Relaxed crystal structures

Cs2MnBr5 (P4/mmm), relaxed in r2SCAN+U+rVV10:
{"group": "P4/mmm", "cell": {"a": 7.378, "c": 5.446}, "sites": [["Cs", "2e", 0, 0.5, 0.5], ["Mn", "1a", 0, 0, 0], ["Br", "1b", 0, 0, 0.5], ["Br", "4j", 0.2396, 0.2396, 0]]}

MnWBr5 (C2/m), relaxed in r2SCAN+U+rVV10:
{"group": "C2/m", "cell": {"a": 6.619, "b": 20.182, "c": 6.329, "beta": 94.54}, "sites": [["Mn", "4g", 0, 0.2348, 0], ["W", "2a", 0, 0, 0], ["W", "2c", 0, 0, 0.5], ["Br", "4i", 0.3134, 0, 0.2748], ["Br", "8j", 0.1681, 0.0878, 0.763], ["Br", "8j", 0.2004, 0.3058, 0.7587]]}

MnTcOBr4 (P2/m), relaxed in r2SCAN+U+rVV10:
{"group": "P2/m", "cell": {"a": 6.901, "b": 3.714, "c": 13.208, "beta": 94.16}, "sites": [["Tc", "2m", 0.2293, 0, 0.0005], ["O", "2n", 0.2292, 0.5, 0.0006], ["Mn", "1c", 0, 0, 0.5], ["Mn", "1h", 0.5, 0.5, 0.5], ["Br", "2m", 0.0191, 0, 0.1508], ["Br", "2m", 0.5199, 0, 0.1335], ["Br", "2m", 0.3152, 0, 0.3855], ["Br", "2n", 0.8149, 0.5, 0.3833]]}

MnRuOBr4 (P2/m), relaxed in r2SCAN+U+rVV10:
{"group": "P2/m", "cell": {"a": 7.151, "b": 3.692, "c": 12.839, "beta": 95.38}, "sites": [["Ru", "2m", 0.2502, 0, 0.0008], ["O", "2n", 0.2503, 0.5, 0.001], ["Mn", "1c", 0, 0, 0.5], ["Mn", "1h", 0.5, 0.5, 0.5], ["Br", "2m", 0.021, 0, 0.139], ["Br", "2m", 0.5258, 0, 0.1392], ["Br", "2m", 0.3113, 0, 0.3841], ["Br", "2n", 0.8125, 0.5, 0.3812]]}

MgMnWBr7 (P2/c), relaxed in r2SCAN+U+rVV10:
{"group": "P2/c", "cell": {"a": 12.797, "b": 7.646, "c": 6.561, "beta": 90.56}, "sites": [["W", "2a", 0, 0, 0], ["Mn", "2f", 0.5, 0.8748, 0.25], ["Mg", "2f", 0.5, 0.3759, 0.25], ["Br", "2e", 0, 0.2685, 0.25], ["Br", "4g", 0.1372, 0.8629, 0.2526], ["Br", "4g", 0.3809, 0.8722, 0.5838], ["Br", "4g", 0.3809, 0.3773, 0.5792]]}

HgMnWBr7 (C2/m), relaxed in r2SCAN+U+rVV10:
{"group": "C2/m", "cell": {"a": 6.628, "b": 28.921, "c": 6.34, "beta": 93.07}, "sites": [["W", "2a", 0, 0, 0], ["W", "2c", 0, 0, 0.5], ["Hg", "4g", 0, 0.154, 0], ["Mn", "4g", 0, 0.2869, 0], ["Br", "4i", 0.3126, 0, 0.2667], ["Br", "8j", 0.8323, 0.0611, 0.2422], ["Br", "8j", 0.3261, 0.1432, 0.2264], ["Br", "8j", 0.8208, 0.2217, 0.2547]]}

HgMnWBr7 (C2), relaxed in r2SCAN+U+rVV10:
{"group": "C2", "cell": {"a": 6.642, "b": 28.902, "c": 6.309, "beta": 93.36}, "sites": [["W", "2a", 0, 0, 0], ["W", "2b", 0, 0.0005, 0.5], ["Mn", "2a", 0, 0.15, 0], ["Mn", "2a", 0, 0.6964, 0], ["Hg", "2a", 0, 0.2796, 0], ["Hg", "2a", 0, 0.8456, 0], ["Br", "4c", 0.3124, -0.0007, 0.2687], ["Br", "4c", 0.831, 0.0614, 0.2398], ["Br", "4c", 0.8313, 0.939, 0.2418], ["Br", "4c", 0.3173, 0.1341, 0.2293], ["Br", "4c", 0.8182, 0.2034, 0.2616], ["Br", "4c", 0.3246, 0.2705, 0.2457], ["Br", "4c", 0.8116, 0.3554, 0.24]]}

ZnMnWBr7 (C2), relaxed in r2SCAN+U+rVV10:
{"group": "C2", "cell": {"a": 6.502, "b": 29.054, "c": 6.327, "beta": 94.43}, "sites": [["W", "2a", 0, 0, 0], ["W", "2b", 0, 0.0003, 0.5], ["Mn", "2a", 0, 0.1663, 0], ["Mn", "2a", 0, 0.6879, 0], ["Zn", "2a", 0, 0.3154, 0], ["Zn", "2a", 0, 0.8266, 0], ["Br", "4c", 0.3187, -0.0002, 0.2736], ["Br", "4c", 0.8303, 0.0612, 0.237], ["Br", "4c", 0.832, 0.9389, 0.239], ["Br", "4c", 0.3003, 0.1361, 0.236], ["Br", "4c", 0.7978, 0.2133, 0.2564], ["Br", "4c", 0.2843, 0.2838, 0.2334], ["Br", "4c", 0.7826, 0.3606, 0.2207]]}

HgMnWBr7 (C2), relaxed in r2SCAN+U+rVV10:
{"group": "C2", "cell": {"a": 6.686, "b": 28.561, "c": 6.38, "beta": 84.04}, "sites": [["W", "2a", 0, 0, 0], ["W", "2b", 0, 0.0002, 0.5], ["Mn", "2a", 0, 0.1567, 0], ["Mn", "2a", 0, 0.7002, 0], ["Hg", "2b", 0, 0.2728, 0.5], ["Hg", "2b", 0, 0.8442, 0.5], ["Br", "4c", 0.3093, -0.0009, 0.2181], ["Br", "4c", 0.8284, 0.0612, 0.2683], ["Br", "4c", 0.832, 0.9384, 0.2663], ["Br", "4c", 0.2844, 0.1365, 0.214], ["Br", "4c", 0.7729, 0.2038, 0.2738], ["Br", "4c", 0.3026, 0.2773, 0.2111], ["Br", "4c", 0.8181, 0.3529, 0.2679]]}

ZnMnWBr7 (C2/m), relaxed in r2SCAN+U+rVV10:
{"group": "C2/m", "cell": {"a": 6.549, "b": 28.259, "c": 6.322, "beta": 91.75}, "sites": [["W", "2a", 0, 0, 0], ["W", "2c", 0, 0, 0.5], ["Zn", "4g", 0, 0.166, 0], ["Mn", "4g", 0, 0.2934, 0], ["Br", "4i", 0.3165, 0, 0.2594], ["Br", "8j", 0.8325, 0.0629, 0.2463], ["Br", "8j", 0.2938, 0.1416, 0.2073], ["Br", "8j", 0.8272, 0.2198, 0.2501]]}

ZnMnWBr7 (C2221), relaxed in r2SCAN+U+rVV10:
{"group": "C222_1", "cell": {"a": 6.597, "b": 27.859, "c": 6.311}, "sites": [["W", "4b", 0, 0.0004, 0.25], ["Zn", "4b", 0, 0.1713, 0.25], ["Mn", "4b", 0, 0.7107, 0.25], ["Br", "4a", 0.6853, 0, 0], ["Br", "8c", 0.8335, 0.0638, 0.5036], ["Br", "8c", 0.2869, 0.1444, 0.4477], ["Br", "8c", 0.8069, 0.2158, 0.5276]]}
